Relaxed structures from a DFT study of interstitial H at the C core of the basal 90° Shockley partial in SiC (P63mc)

They can include metastable forms and reference structures, such as a clean host or a free molecule. Learned potentials proposed many of the starting structures, and made any amorphous part.

The defect in the dipole's cell (C448HSi448, charge -3), relaxed in r2SCAN:
897
Lattice="19.5527 -20.1928 -1.5565 17.7566 20.1928 1.5522 0 0 12.3107" pbc="T T T"
Si 8.873 -2.336 -0.083
C 17.565 -17.963 -0.021
Si 19.359 -17.34 -0.018
C 19.448 -15.445 -0.016
Si 15.938 -14.794 -0.014
Si 21.239 -14.825 -0.018
C 15.972 -12.902 -0.013
C 21.283 -12.919 -0.016
Si 14.208 -12.273 -0.012
Si 19.513 -12.288 -0.015
Si 24.853 -12.315 -0.02
C 14.206 -10.399 -0.012
C 19.522 -10.394 -0.013
C 24.866 -10.4 -0.015
Si 12.43 -9.785 -0.01
Si 17.744 -9.764 -0.012
Si 23.085 -9.758 -0.014
Si 28.432 -9.768 -0.016
C 12.415 -7.914 -0.011
C 17.724 -7.872 -0.011
C 23.078 -7.846 -0.012
C 28.442 -7.837 -0.01
Si 8.886 -7.338 -0.025
Si 14.173 -7.278 -0.008
Si 19.493 -7.24 -0.011
Si 24.86 -7.201 -0.011
Si 30.233 -7.211 -0.018
C 8.889 -5.495 -0.04
C 14.138 -5.405 -0.004
C 19.444 -5.351 -0.01
C 24.833 -5.288 -0.006
C 30.258 -5.294 -0.023
Si 5.411 -4.798 -0.016
Si 10.633 -4.836 -0.018
Si 15.88 -4.745 -0.006
Si 21.208 -4.706 -0.012
Si 32.077 -4.692 -0.014
Si 26.621 -4.621 0.027
C 10.62 -2.987 -0.02
C 5.49 -2.917 -0.013
C 15.791 -2.856 -0.001
C 21.098 -2.811 -0.014
C 32.154 -2.787 -0.02
Si 3.787 -2.23 0.007
Si 14.001 -2.248 0.002
Si 19.279 -2.197 -0.009
Si 24.65 -2.115 0.009
Si 30.368 -2.108 -0.032
C 13.822 -0.362 0.027
C 19.075 -0.312 -0.006
C 35.992 -0.304 -0.012
Si 12.002 0.221 0.043
C 26.567 -2.688 0.086
C 4.031 -0.345 0.059
Si 5.951 0.217 0.106
Si 27.17 0.538 0.366
Si 9.308 0.202 1.328
C 8.046 -3.071 1.448
Si 25.086 0.533 1.4
C 20.212 -17.977 1.521
Si 22.024 -17.361 1.522
C 22.111 -15.461 1.522
C 16.802 -15.43 1.523
Si 23.915 -14.852 1.518
Si 18.581 -14.809 1.522
C 13.328 -12.88 1.527
C 18.624 -12.91 1.524
C 23.952 -12.937 1.519
Si 16.859 -12.281 1.525
Si 22.179 -12.297 1.523
C 11.55 -10.408 1.528
C 16.861 -10.396 1.526
C 22.192 -10.393 1.525
C 27.539 -10.413 1.523
Si 9.775 -9.8 1.528
Si 15.086 -9.773 1.528
Si 20.41 -9.762 1.526
Si 25.761 -9.759 1.524
C 9.766 -7.938 1.521
C 15.067 -7.891 1.528
C 20.395 -7.862 1.527
C 25.763 -7.835 1.527
Si 11.526 -7.307 1.527
Si 16.827 -7.254 1.529
Si 22.171 -7.227 1.527
Si 27.549 -7.192 1.533
C 6.245 -5.465 1.526
C 11.503 -5.444 1.529
C 16.78 -5.37 1.531
C 22.125 -5.332 1.528
C 27.557 -5.272 1.544
Si 8.02 -4.887 1.494
Si 13.238 -4.773 1.529
Si 18.533 -4.725 1.529
Si 23.898 -4.677 1.531
Si 29.383 -4.659 1.53
C 2.874 -2.871 1.537
C 13.162 -2.887 1.536
C 18.426 -2.832 1.531
C 23.784 -2.783 1.533
C 29.449 -2.762 1.53
Si 11.374 -2.286 1.525
Si 16.621 -2.214 1.538
Si 21.95 -2.174 1.529
Si 33.108 -2.174 1.522
C 1.318 -0.316 1.54
C 21.706 -0.291 1.527
C 33.344 -0.284 1.494
Si 19.909 0.33 1.535
Si 35.141 0.338 1.513
Si 29.922 0.398 1.522
C 8.959 2.111 1.477
C 3.339 2.195 1.542
C 14.391 2.178 1.546
C 19.732 2.223 1.537
C 24.911 2.387 1.547
Si 10.744 2.742 1.526
Si 5.177 2.783 1.539
Si 16.157 2.82 1.541
Si 21.474 2.867 1.536
Si 31.852 2.894 1.537
C 5.244 4.694 1.535
C 10.69 4.655 1.533
C 16.073 4.713 1.539
C 21.401 4.752 1.542
C 31.92 4.782 1.541
Si 7.054 5.298 1.518
Si 12.467 5.307 1.537
Si 17.841 5.355 1.539
Si 23.152 5.407 1.549
Si 28.428 5.459 1.546
C 7.077 7.227 1.531
C 12.445 7.222 1.539
C 17.801 7.251 1.541
C 23.122 7.286 1.547
C 28.429 7.324 1.543
Si 10.653 7.844 1.537
Si 16.014 7.868 1.541
Si 21.345 7.891 1.543
Si 26.655 7.921 1.549
C 10.658 9.766 1.541
C 16.007 9.763 1.542
C 21.33 9.767 1.542
C 26.646 9.78 1.542
Si 14.228 10.398 1.542
Si 19.56 10.4 1.542
Si 24.87 10.392 1.542
C 14.249 12.305 1.544
C 19.571 12.288 1.543
C 24.867 12.256 1.539
Si 16.038 12.929 1.544
Si 21.348 12.907 1.542
C 16.09 14.821 1.546
C 21.387 14.784 1.543
Si 17.888 15.452 1.546
C 17.992 17.345 1.55
Si 16.246 17.996 1.547
Si 6.367 -2.358 1.551
Si 27.658 -2.092 1.603
C 11.143 -0.409 1.58
C 16.416 -0.329 1.554
Si 3.135 0.3 1.55
Si 14.588 0.283 1.576
C 30.079 2.29 1.554
Si 26.664 2.992 1.599
C 26.667 4.848 1.571
C 28.151 -0.24 1.734
C 6.708 -0.53 1.797
C 8.252 -0.535 2.624
C 8.878 -5.488 3.05
Si 8.786 -2.356 2.961
Si 24.691 -2.119 3.04
C 30.81 -0.251 3.011
C 24.419 -0.236 2.997
Si 22.567 0.362 3.045
Si 32.552 0.362 3.045
Si 7.932 2.713 3.004
C 7.947 4.643 3.043
C 17.562 -17.964 3.059
Si 19.354 -17.342 3.06
C 19.446 -15.446 3.062
Si 15.948 -14.784 3.063
Si 21.237 -14.823 3.062
C 15.978 -12.896 3.065
C 21.282 -12.918 3.062
Si 14.21 -12.275 3.067
Si 19.513 -12.288 3.064
Si 24.854 -12.317 3.059
C 14.207 -10.401 3.067
C 19.521 -10.394 3.065
C 24.867 -10.401 3.063
Si 12.432 -9.787 3.065
Si 17.743 -9.766 3.065
Si 23.086 -9.759 3.064
Si 28.432 -9.767 3.064
C 12.418 -7.919 3.061
C 17.724 -7.873 3.066
C 23.079 -7.846 3.065
C 28.442 -7.837 3.072
Si 8.884 -7.337 3.061
Si 14.173 -7.276 3.064
Si 19.492 -7.241 3.066
Si 24.861 -7.202 3.066
Si 30.233 -7.211 3.073
C 14.135 -5.401 3.064
C 19.443 -5.352 3.067
C 24.835 -5.292 3.067
C 30.26 -5.295 3.081
Si 5.402 -4.814 3.075
Si 10.612 -4.82 3.058
Si 15.876 -4.742 3.068
Si 21.206 -4.708 3.067
Si 32.083 -4.7 3.071
Si 26.624 -4.623 3.073
C 5.472 -2.944 3.088
C 10.566 -2.934 3.066
C 15.777 -2.851 3.072
C 21.093 -2.816 3.067
C 32.173 -2.806 3.074
C 26.575 -2.692 3.076
Si 3.768 -2.245 3.08
Si 13.977 -2.243 3.079
Si 19.277 -2.198 3.069
Si 30.406 -2.113 3.066
C 13.716 -0.363 3.129
C 3.932 -0.348 3.097
C 19.066 -0.313 3.066
C 35.969 -0.302 3.062
Si 0.469 0.324 3.075
Si 17.267 0.312 3.076
C 6.05 2.134 3.071
C 11.667 2.119 3.093
C 17.081 2.206 3.075
C 22.359 2.249 3.076
C 32.701 2.256 3.071
C 27.522 2.377 3.144
Si 13.454 2.776 3.087
Si 18.832 2.845 3.073
Si 24.075 2.932 3.098
Si 34.478 2.873 3.071
Si 29.274 2.997 3.088
C 13.38 4.679 3.078
C 18.747 4.733 3.077
C 24.034 4.804 3.098
C 29.3 4.851 3.081
Si 9.754 5.268 3.068
Si 15.158 5.332 3.079
Si 20.505 5.376 3.08
Si 25.787 5.447 3.105
Si 31.071 5.437 3.08
C 9.758 7.203 3.076
C 15.124 7.237 3.08
C 20.467 7.265 3.081
C 25.773 7.314 3.092
Si 7.976 7.854 3.073
Si 13.332 7.854 3.08
Si 18.686 7.88 3.08
Si 23.998 7.908 3.086
Si 29.313 7.922 3.083
C 13.332 9.763 3.082
C 18.673 9.766 3.08
C 23.985 9.772 3.081
Si 11.552 10.412 3.08
Si 16.899 10.399 3.081
Si 22.212 10.394 3.081
C 11.567 12.337 3.083
C 16.916 12.296 3.082
C 22.213 12.268 3.081
Si 13.364 12.947 3.082
Si 18.698 12.921 3.083
Si 23.987 12.871 3.078
C 13.407 14.847 3.082
C 18.747 14.807 3.084
Si 20.536 15.432 3.084
Si 15.216 15.465 3.083
C 15.315 17.362 3.082
Si 18.9 17.982 3.088
Si 5.734 0.235 3.152
Si 11.816 0.216 3.17
Si 27.876 0.564 3.439
Si 8.285 0.198 4.389
Si 29.962 0.538 4.468
C 8.778 2.073 4.54
C 20.212 -17.977 4.599
Si 22.023 -17.36 4.602
C 22.111 -15.46 4.599
C 16.801 -15.433 4.602
Si 23.913 -14.851 4.596
Si 18.582 -14.81 4.603
C 13.325 -12.888 4.606
C 18.624 -12.911 4.603
C 23.952 -12.936 4.597
Si 16.859 -12.281 4.605
Si 22.179 -12.297 4.601
C 11.552 -10.408 4.605
C 16.861 -10.396 4.605
C 22.191 -10.394 4.603
C 27.539 -10.415 4.601
Si 9.775 -9.803 4.606
Si 15.086 -9.771 4.604
Si 20.411 -9.761 4.604
Si 25.761 -9.759 4.602
C 9.767 -7.943 4.598
C 15.065 -7.889 4.603
C 20.396 -7.86 4.604
C 25.762 -7.833 4.606
Si 11.529 -7.315 4.595
Si 16.826 -7.254 4.604
Si 22.173 -7.224 4.605
Si 27.546 -7.184 4.611
C 6.252 -5.463 4.607
C 11.508 -5.455 4.589
C 16.779 -5.37 4.605
C 22.132 -5.326 4.605
C 27.536 -5.25 4.622
Si 8.015 -4.857 4.582
Si 13.247 -4.79 4.604
Si 18.532 -4.725 4.605
Si 23.909 -4.67 4.604
Si 29.339 -4.611 4.607
C 8.043 -3.003 4.551
C 2.865 -2.869 4.615
C 13.181 -2.912 4.61
C 18.425 -2.833 4.606
C 23.819 -2.767 4.595
C 29.335 -2.638 4.602
Si 11.401 -2.358 4.632
Si 6.352 -2.291 4.628
Si 16.623 -2.215 4.608
Si 21.963 -2.172 4.598
Si 33.117 -2.174 4.604
C 1.299 -0.316 4.614
C 16.432 -0.329 4.61
C 21.71 -0.292 4.573
C 33.343 -0.283 4.601
Si 3.106 0.303 4.631
Si 14.616 0.286 4.621
Si 19.912 0.329 4.592
Si 35.14 0.339 4.61
Si 25.122 0.389 4.598
C 3.337 2.197 4.618
C 14.411 2.182 4.615
C 19.73 2.222 4.61
C 24.957 2.287 4.629
C 30.137 2.389 4.617
Si 10.674 2.668 4.608
Si 5.179 2.789 4.621
Si 16.169 2.824 4.614
Si 21.469 2.868 4.613
Si 31.888 2.937 4.615
C 10.651 4.613 4.613
C 5.243 4.697 4.612
C 16.079 4.715 4.616
C 21.399 4.754 4.618
C 26.665 4.836 4.647
C 31.938 4.81 4.616
Si 7.057 5.285 4.6
Si 12.448 5.287 4.615
Si 17.845 5.357 4.617
Si 23.146 5.419 4.625
Si 28.429 5.449 4.63
C 7.079 7.219 4.61
C 12.436 7.211 4.616
C 17.803 7.253 4.619
C 23.118 7.293 4.624
C 28.429 7.318 4.623
Si 10.65 7.845 4.615
Si 16.015 7.869 4.618
Si 21.343 7.893 4.621
Si 26.655 7.919 4.628
C 10.657 9.767 4.618
C 16.007 9.764 4.619
C 21.328 9.768 4.621
C 26.646 9.778 4.62
Si 14.229 10.401 4.619
Si 19.558 10.399 4.62
Si 24.87 10.389 4.62
C 14.249 12.308 4.621
C 19.568 12.286 4.622
C 24.866 12.255 4.618
Si 16.038 12.93 4.621
Si 21.345 12.902 4.621
C 16.088 14.822 4.622
C 21.379 14.776 4.623
Si 17.885 15.452 4.623
C 17.985 17.347 4.624
Si 16.238 17.996 4.622
Si 27.384 -2.066 4.67
C 6.515 -0.397 4.701
Si 26.67 2.975 4.671
C 11.009 -0.53 4.828
C 26.895 -0.233 4.796
C 9.455 -0.555 5.593
Si 8.967 -2.372 6.026
C 17.567 -17.964 6.136
Si 19.361 -17.343 6.142
C 19.45 -15.447 6.141
Si 15.939 -14.795 6.142
Si 21.24 -14.827 6.141
C 15.973 -12.903 6.142
C 21.284 -12.92 6.141
Si 14.209 -12.274 6.143
Si 19.514 -12.289 6.141
Si 24.854 -12.318 6.137
C 14.207 -10.4 6.143
C 19.522 -10.395 6.142
C 24.866 -10.401 6.141
Si 12.432 -9.787 6.143
Si 17.744 -9.765 6.143
Si 23.086 -9.759 6.142
Si 28.432 -9.768 6.14
C 12.416 -7.917 6.139
C 17.724 -7.872 6.143
C 23.079 -7.846 6.143
C 28.442 -7.837 6.145
Si 8.883 -7.338 6.135
Si 14.174 -7.279 6.143
Si 19.493 -7.241 6.143
Si 24.86 -7.201 6.145
Si 30.233 -7.211 6.137
C 8.887 -5.491 6.119
C 14.138 -5.405 6.144
C 19.444 -5.351 6.143
C 24.833 -5.289 6.149
C 30.258 -5.294 6.133
Si 10.645 -4.879 6.147
Si 5.404 -4.796 6.142
Si 15.881 -4.746 6.145
Si 21.209 -4.707 6.142
Si 32.077 -4.692 6.142
C 5.47 -2.928 6.145
C 15.79 -2.857 6.147
C 21.1 -2.812 6.139
C 32.155 -2.787 6.136
Si 14.001 -2.25 6.149
Si 19.282 -2.197 6.141
Si 30.369 -2.108 6.124
C 19.086 -0.311 6.139
C 24.24 -0.262 6.101
C 35.983 -0.305 6.142
C 30.631 -0.217 6.077
Si 17.278 0.312 6.145
Si 22.499 0.352 6.125
Si 32.486 0.373 6.122
C 11.699 2.12 6.137
C 22.349 2.248 6.148
Si 7.93 2.691 6.123
Si 13.47 2.79 6.145
C 7.95 4.632 6.14
Si 9.752 5.267 6.149
Si 26.621 -4.621 6.182
C 10.656 -3.054 6.159
C 26.567 -2.689 6.241
Si 3.767 -2.228 6.155
Si 24.651 -2.115 6.165
C 13.82 -0.363 6.154
C 3.923 -0.335 6.163
Si 12.007 0.224 6.195
Si 0.469 0.323 6.154
Si 5.774 0.252 6.231
C 6.052 2.153 6.166
C 17.084 2.206 6.152
C 32.691 2.256 6.151
C 27.514 2.356 6.223
Si 18.835 2.843 6.152
Si 24.068 2.936 6.151
Si 29.27 2.949 6.172
Si 34.473 2.866 6.152
C 13.387 4.687 6.152
C 18.749 4.732 6.156
C 24.032 4.805 6.157
C 29.293 4.822 6.167
Si 15.162 5.336 6.153
Si 20.507 5.375 6.158
Si 25.787 5.446 6.18
Si 31.064 5.424 6.157
C 9.757 7.203 6.153
C 15.126 7.239 6.156
C 20.467 7.264 6.16
C 25.772 7.312 6.168
Si 7.976 7.853 6.151
Si 13.333 7.853 6.154
Si 18.686 7.88 6.159
Si 23.998 7.908 6.164
Si 29.314 7.923 6.16
C 13.333 9.761 6.157
C 18.673 9.766 6.159
C 23.985 9.772 6.16
Si 11.554 10.408 6.158
Si 16.898 10.399 6.159
Si 22.213 10.395 6.16
C 11.573 12.327 6.161
C 16.915 12.296 6.16
C 22.215 12.271 6.16
Si 13.366 12.945 6.162
Si 18.697 12.921 6.161
Si 23.991 12.873 6.158
C 13.412 14.844 6.165
C 18.744 14.807 6.162
Si 20.531 15.434 6.163
Si 15.219 15.465 6.163
C 15.321 17.362 6.164
Si 18.892 17.982 6.166
Si 27.17 0.538 6.522
Si 9.407 0.176 7.492
Si 8.031 -4.834 7.642
C 8.081 -2.974 7.586
Si 25.085 0.533 7.556
C 8.963 2.077 7.608
C 20.218 -17.979 7.683
Si 22.032 -17.368 7.685
C 22.114 -15.465 7.682
C 16.803 -15.43 7.679
Si 23.918 -14.858 7.68
Si 18.582 -14.81 7.678
C 13.328 -12.88 7.682
C 18.625 -12.911 7.68
C 23.953 -12.94 7.678
Si 16.859 -12.281 7.68
Si 22.18 -12.299 7.68
C 11.551 -10.407 7.684
C 16.862 -10.397 7.681
C 22.192 -10.395 7.68
C 27.54 -10.415 7.678
Si 9.774 -9.8 7.684
Si 15.086 -9.774 7.682
Si 20.41 -9.763 7.681
Si 25.761 -9.76 7.68
C 9.767 -7.939 7.676
C 15.067 -7.893 7.681
C 20.395 -7.862 7.682
C 25.763 -7.836 7.683
Si 11.534 -7.323 7.684
Si 16.828 -7.255 7.682
Si 22.171 -7.227 7.682
Si 27.549 -7.193 7.688
C 11.521 -5.471 7.687
C 6.26 -5.443 7.678
C 16.783 -5.372 7.682
C 22.125 -5.332 7.683
C 27.557 -5.272 7.699
Si 13.251 -4.785 7.685
Si 18.536 -4.727 7.682
Si 23.898 -4.677 7.686
Si 29.383 -4.659 7.686
C 2.869 -2.867 7.691
C 13.195 -2.9 7.69
C 18.434 -2.834 7.681
C 23.784 -2.783 7.688
C 29.449 -2.762 7.686
Si 6.367 -2.274 7.673
Si 11.419 -2.31 7.688
Si 16.634 -2.216 7.684
Si 21.95 -2.175 7.684
Si 33.108 -2.174 7.679
C 6.476 -0.466 7.712
C 11.245 -0.426 7.711
C 1.298 -0.315 7.695
C 16.452 -0.331 7.683
C 21.706 -0.292 7.681
C 33.347 -0.284 7.652
Si 3.106 0.3 7.702
Si 14.646 0.286 7.69
Si 19.909 0.329 7.688
Si 35.145 0.337 7.674
Si 29.922 0.398 7.678
C 3.333 2.196 7.697
C 14.406 2.181 7.689
C 19.732 2.222 7.692
C 30.079 2.29 7.71
C 24.911 2.386 7.703
Si 10.755 2.737 7.674
Si 5.169 2.794 7.694
Si 16.167 2.824 7.691
Si 21.474 2.867 7.691
Si 31.853 2.894 7.693
C 5.239 4.702 7.691
C 10.689 4.65 7.686
C 16.077 4.716 7.693
C 21.402 4.752 7.698
C 26.666 4.848 7.727
C 31.92 4.782 7.696
Si 7.054 5.292 7.677
Si 12.468 5.307 7.692
Si 17.844 5.357 7.694
Si 23.152 5.407 7.705
Si 28.428 5.459 7.701
C 7.077 7.223 7.687
C 12.445 7.222 7.694
C 17.803 7.253 7.697
C 23.122 7.286 7.703
C 28.429 7.324 7.698
Si 10.652 7.843 7.693
Si 16.015 7.869 7.696
Si 21.346 7.892 7.7
Si 26.654 7.919 7.705
C 10.658 9.766 7.696
C 16.008 9.764 7.697
C 21.33 9.768 7.699
C 26.645 9.778 7.699
Si 14.228 10.398 7.697
Si 19.559 10.4 7.698
Si 24.87 10.391 7.699
C 14.249 12.305 7.7
C 19.57 12.288 7.699
C 24.867 12.255 7.696
Si 16.038 12.929 7.7
Si 21.347 12.906 7.699
C 16.088 14.821 7.701
C 21.382 14.782 7.699
Si 17.885 15.452 7.702
C 17.986 17.345 7.705
Si 16.242 17.995 7.702
Si 27.658 -2.092 7.759
Si 26.663 2.992 7.754
C 28.152 -0.24 7.889
C 8.779 -0.554 9.023
C 17.563 -17.963 9.216
Si 19.357 -17.342 9.217
C 19.447 -15.446 9.218
Si 15.948 -14.783 9.218
Si 21.239 -14.825 9.218
C 15.978 -12.896 9.22
C 21.283 -12.919 9.218
Si 14.211 -12.275 9.223
Si 19.513 -12.289 9.219
Si 24.856 -12.319 9.214
C 14.208 -10.402 9.222
C 19.522 -10.394 9.22
C 24.868 -10.402 9.219
Si 12.434 -9.789 9.223
Si 17.743 -9.766 9.221
Si 23.086 -9.76 9.219
Si 28.433 -9.768 9.219
C 12.421 -7.923 9.222
C 17.723 -7.873 9.222
C 23.079 -7.847 9.221
C 28.442 -7.837 9.227
Si 8.884 -7.324 9.21
Si 14.177 -7.281 9.22
Si 19.492 -7.242 9.221
Si 24.861 -7.203 9.222
Si 30.233 -7.211 9.229
C 8.885 -5.471 9.195
C 14.145 -5.409 9.219
C 19.442 -5.353 9.223
C 24.835 -5.292 9.222
C 30.26 -5.295 9.236
Si 5.412 -4.791 9.221
Si 10.638 -4.838 9.215
Si 15.885 -4.747 9.222
Si 21.206 -4.708 9.222
Si 32.083 -4.7 9.226
Si 26.624 -4.623 9.229
C 10.63 -2.981 9.219
C 5.487 -2.924 9.22
C 15.804 -2.858 9.224
C 21.093 -2.816 9.222
C 32.174 -2.806 9.23
C 26.574 -2.691 9.232
Si 8.879 -2.361 9.156
Si 3.779 -2.229 9.226
Si 14.018 -2.248 9.227
Si 19.277 -2.199 9.224
Si 24.69 -2.119 9.196
Si 30.407 -2.113 9.222
C 13.849 -0.36 9.226
C 3.92 -0.339 9.24
C 19.067 -0.315 9.221
C 30.811 -0.251 9.167
C 35.977 -0.302 9.226
C 24.416 -0.236 9.154
Si 5.75 0.238 9.203
Si 12.027 0.224 9.229
Si 0.482 0.322 9.244
Si 17.269 0.31 9.229
Si 22.563 0.361 9.201
Si 32.553 0.362 9.202
C 6.058 2.141 9.211
C 11.698 2.117 9.224
C 17.08 2.205 9.23
C 22.358 2.248 9.233
C 32.702 2.256 9.227
Si 7.94 2.682 9.161
Si 13.469 2.786 9.233
Si 18.831 2.844 9.229
Si 34.479 2.872 9.228
Si 29.274 2.997 9.244
C 7.955 4.627 9.196
C 13.389 4.685 9.231
C 18.747 4.732 9.233
C 29.3 4.852 9.236
Si 9.756 5.26 9.223
Si 15.163 5.335 9.234
Si 20.505 5.376 9.236
Si 31.071 5.437 9.235
C 9.759 7.199 9.231
C 15.126 7.239 9.235
C 20.467 7.265 9.237
C 25.773 7.313 9.248
Si 7.978 7.851 9.228
Si 13.333 7.854 9.235
Si 18.686 7.88 9.236
Si 23.998 7.909 9.242
Si 29.313 7.923 9.238
C 13.332 9.762 9.237
C 18.673 9.766 9.237
C 23.985 9.774 9.238
Si 11.552 10.412 9.236
Si 16.899 10.4 9.237
Si 22.215 10.399 9.237
C 11.567 12.337 9.239
C 16.917 12.297 9.238
C 22.219 12.277 9.237
Si 13.364 12.948 9.237
Si 18.699 12.922 9.238
Si 23.995 12.886 9.234
C 13.407 14.847 9.238
C 18.747 14.808 9.24
Si 20.535 15.437 9.24
Si 15.217 15.466 9.24
C 15.316 17.362 9.24
Si 18.895 17.984 9.244
C 27.522 2.377 9.3
Si 24.074 2.932 9.253
C 24.034 4.804 9.254
Si 25.786 5.446 9.261
Si 27.876 0.564 9.594
Si 8.3 0.181 10.637
Si 29.961 0.539 10.623
C 9.768 -7.939 10.749
Si 8.021 -4.849 10.735
C 8.053 -3.008 10.699
Si 6.371 -2.276 10.748
C 21.705 -0.293 10.731
C 8.797 2.067 10.711
C 20.217 -17.976 10.755
Si 22.031 -17.362 10.757
C 22.113 -15.463 10.755
C 16.8 -15.432 10.757
Si 23.918 -14.858 10.75
Si 18.581 -14.809 10.758
C 13.325 -12.888 10.762
C 18.624 -12.91 10.758
C 23.953 -12.94 10.753
Si 16.859 -12.28 10.76
Si 22.18 -12.298 10.756
C 11.552 -10.407 10.762
C 16.861 -10.395 10.761
C 22.192 -10.394 10.758
C 27.539 -10.415 10.755
Si 9.775 -9.799 10.758
Si 15.086 -9.772 10.761
Si 20.411 -9.762 10.759
Si 25.762 -9.759 10.757
C 15.066 -7.889 10.762
C 20.396 -7.86 10.76
C 25.762 -7.833 10.761
Si 11.531 -7.311 10.757
Si 16.827 -7.255 10.761
Si 22.173 -7.224 10.76
Si 27.546 -7.184 10.766
C 6.255 -5.455 10.756
C 11.517 -5.453 10.755
C 16.781 -5.371 10.764
C 22.131 -5.326 10.761
C 27.536 -5.25 10.777
Si 13.261 -4.795 10.76
Si 18.534 -4.726 10.763
Si 23.908 -4.67 10.759
Si 29.339 -4.611 10.762
C 2.882 -2.862 10.772
C 13.222 -2.928 10.764
C 18.429 -2.834 10.765
C 23.817 -2.767 10.751
C 29.334 -2.638 10.757
Si 11.458 -2.351 10.762
Si 16.629 -2.218 10.769
Si 21.96 -2.172 10.755
Si 33.118 -2.174 10.76
Si 27.384 -2.066 10.825
C 11.423 -0.51 10.775
C 6.489 -0.39 10.76
C 1.335 -0.316 10.789
H 10.354 -0.331 10.846
C 16.441 -0.332 10.775
C 33.345 -0.282 10.758
Si 3.168 0.294 10.806
Si 14.631 0.283 10.782
Si 19.905 0.327 10.752
Si 35.144 0.34 10.768
Si 25.121 0.389 10.753
C 3.357 2.189 10.784
C 14.409 2.179 10.772
C 19.727 2.221 10.767
C 24.957 2.287 10.785
C 30.136 2.39 10.772
Si 10.686 2.648 10.752
Si 5.204 2.763 10.778
Si 16.167 2.822 10.771
Si 21.467 2.867 10.769
Si 31.887 2.938 10.77
Si 26.669 2.975 10.827
C 10.66 4.604 10.763
C 5.253 4.681 10.773
C 16.079 4.714 10.771
C 21.398 4.753 10.774
C 26.665 4.836 10.803
C 31.938 4.81 10.771
Si 7.064 5.277 10.753
Si 12.451 5.284 10.769
Si 17.844 5.357 10.772
Si 23.145 5.419 10.781
Si 28.429 5.45 10.786
C 7.08 7.215 10.764
C 12.437 7.209 10.771
C 17.803 7.252 10.774
C 23.118 7.293 10.78
C 28.429 7.319 10.779
Si 10.652 7.844 10.769
Si 16.016 7.869 10.774
Si 21.343 7.895 10.776
Si 26.655 7.92 10.783
C 10.658 9.766 10.773
C 16.008 9.764 10.775
C 21.329 9.77 10.775
C 26.646 9.778 10.775
Si 14.229 10.401 10.775
Si 19.559 10.401 10.776
Si 24.871 10.394 10.775
C 14.249 12.308 10.776
C 19.571 12.289 10.776
C 24.869 12.261 10.772
Si 16.038 12.93 10.777
Si 21.349 12.91 10.776
C 16.089 14.823 10.778
C 21.387 14.786 10.776
Si 17.887 15.454 10.78
C 17.989 17.349 10.784
Si 16.242 17.997 10.781
C 26.894 -0.233 10.951
C 8.861 -0.558 12.129
C 30.629 -0.217 12.231
C 24.239 -0.262 12.256
Si 0.482 0.324 12.312
Si 17.261 0.31 12.318
Si 22.498 0.352 12.28
Si 32.485 0.374 12.277
C 6.099 2.129 12.341
C 11.691 2.116 12.3
C 17.077 2.204 12.313
C 22.349 2.248 12.303
C 32.69 2.257 12.306
Si 7.956 2.703 12.282
Si 13.463 2.783 12.304
Si 18.831 2.841 12.31
Si 24.068 2.936 12.306
Si 29.269 2.95 12.328
Si 34.472 2.868 12.306
C 7.957 4.64 12.297
C 13.386 4.683 12.308
C 18.747 4.73 12.312
C 24.032 4.805 12.312
C 29.293 4.823 12.322
Si 9.759 5.266 12.301
Si 15.161 5.334 12.309
Si 20.505 5.375 12.313
Si 25.787 5.446 12.335
Si 31.064 5.424 12.313
C 9.76 7.203 12.307
C 15.126 7.238 12.311
C 20.467 7.264 12.315
C 25.772 7.313 12.324
Si 7.978 7.852 12.304
Si 13.334 7.853 12.309
Si 18.686 7.88 12.314
Si 23.998 7.909 12.319
Si 29.314 7.923 12.316
C 13.334 9.761 12.312
C 18.673 9.766 12.314
C 23.985 9.774 12.314
Si 11.554 10.408 12.313
Si 16.899 10.4 12.314
Si 22.213 10.397 12.314
C 11.573 12.327 12.316
C 16.917 12.297 12.315
C 22.217 12.274 12.314
Si 13.367 12.945 12.317
Si 18.7 12.923 12.315
Si 23.992 12.88 12.312
C 13.412 14.844 12.32
C 18.749 14.81 12.317
Si 20.539 15.44 12.317
Si 15.22 15.466 12.318
C 15.322 17.362 12.321
Si 18.906 17.984 12.325
C 27.514 2.356 12.378
